Relaxed structures: Im-3m K(110) on P63/mmc WS2(0001)

3 cells of K(110) on 7 of WS2(0001), with [001] along [1-100]; the film is strained by +3.4% and −1.5% in the plane and −1.4% along its normal. The learned potential PET-MAD placed the film on the substrate, for up to three pairs of terminations. DFT then relaxed up to 6 Å on each side of the interface, with the rest of the substrate held and the rest of the film rigid, and the same atoms of each slab alone.

The interface (K12S56W28), relaxed in r2SCAN+rVV10:
96
Lattice="0 5.4861 0 -11.0859 -2.7431 0 0 0 50.4" pbc="T T F"
S -9.501 -1.83 7.533
S -11.085 0.913 7.533
S -7.917 0.913 7.533
S -4.75 0.913 7.533
S -1.583 0.913 7.533
S -6.334 3.656 7.533
S -3.166 3.656 7.533
W -7.919 -0.916 9.095
W -4.752 -0.916 9.095
W -9.503 1.827 9.095
W -6.335 1.827 9.095
W -3.168 1.827 9.095
W -0.001 1.827 9.095
W -1.584 4.57 9.095
S -9.502 -1.829 10.657
S -7.918 0.914 10.657
S -4.751 0.914 10.657
S -1.584 0.914 10.657
S -6.335 3.657 10.657
S -3.167 3.657 10.657
S 0 3.657 10.657
S -7.918 -0.914 13.71
S -4.751 -0.914 13.71
S -9.502 1.829 13.71
S -6.335 1.829 13.71
S -3.167 1.829 13.71
S 0 1.829 13.71
S -1.584 4.572 13.71
W -9.502 -1.829 15.271
W -7.918 0.914 15.271
W -4.751 0.914 15.271
W -1.584 0.914 15.271
W -6.335 3.657 15.271
W -3.167 3.657 15.271
W 0 3.657 15.271
S -7.918 -0.914 16.833
S -4.751 -0.914 16.833
S -9.502 1.829 16.833
S -6.335 1.829 16.833
S -3.167 1.829 16.833
S 0 1.829 16.833
S -1.584 4.572 16.833
S -9.502 -1.829 19.919
S -7.918 0.914 19.919
S -4.751 0.914 19.919
S -1.584 0.914 19.919
S -6.335 3.657 19.919
S -3.167 3.657 19.919
S 0 3.657 19.919
W -7.918 -0.914 21.481
W -4.751 -0.914 21.481
W -9.502 1.829 21.481
W -6.335 1.829 21.481
W -3.167 1.829 21.481
W 0 1.829 21.481
W -1.584 4.572 21.481
S -9.502 -1.829 23.043
S -7.918 0.914 23.043
S -4.751 0.914 23.043
S -1.584 0.914 23.043
S -6.335 3.657 23.043
S -3.167 3.657 23.043
S 0 3.657 23.043
S -7.927 -0.913 26.11
S -4.752 -0.916 26.1
S -9.5 1.824 26.113
S -6.341 1.826 26.104
S -3.16 1.827 26.106
S 0.001 1.835 26.109
S -1.587 4.567 26.11
W -9.509 -1.834 27.678
W -7.916 0.913 27.685
W -4.751 0.915 27.668
W -1.578 0.909 27.677
W -6.337 3.655 27.669
W -3.176 3.653 27.677
W -0.002 3.662 27.682
S -7.921 -0.934 29.248
S -4.767 -0.902 29.245
S -3.162 1.811 29.246
S -9.502 1.827 29.273
S -6.318 1.838 29.255
S 0.001 1.844 29.251
S -1.597 4.563 29.264
K -0.164 0.259 31.912
K -7.638 0.673 31.895
K -3.821 3.28 31.931
K -4.098 0.485 35.602
K -0.398 3.171 35.611
K -7.788 3.263 35.599
K -7.805 0.476 39.283
K -0.415 0.476 39.283
K -4.11 3.219 39.283
K -4.109 0.475 42.976
K -7.804 3.218 42.976
K -0.414 3.218 42.976

The strained slab of Im-3m K(110) alone (K12), relaxed in r2SCAN+rVV10:
12
Lattice="0 5.4861 0 -11.0859 -2.7431 0 0 0 25.6" pbc="T T F"
K -7.484 0.475 7.282
K -0.083 0.458 7.293
K -3.783 3.209 7.296
K -7.842 3.221 10.948
K -4.153 0.474 10.956
K -0.458 3.216 10.957
K -7.817 0.474 14.626
K -0.426 0.474 14.626
K -4.122 3.217 14.626
K -4.12 0.473 18.318
K -7.816 3.216 18.318
K -0.425 3.216 18.318
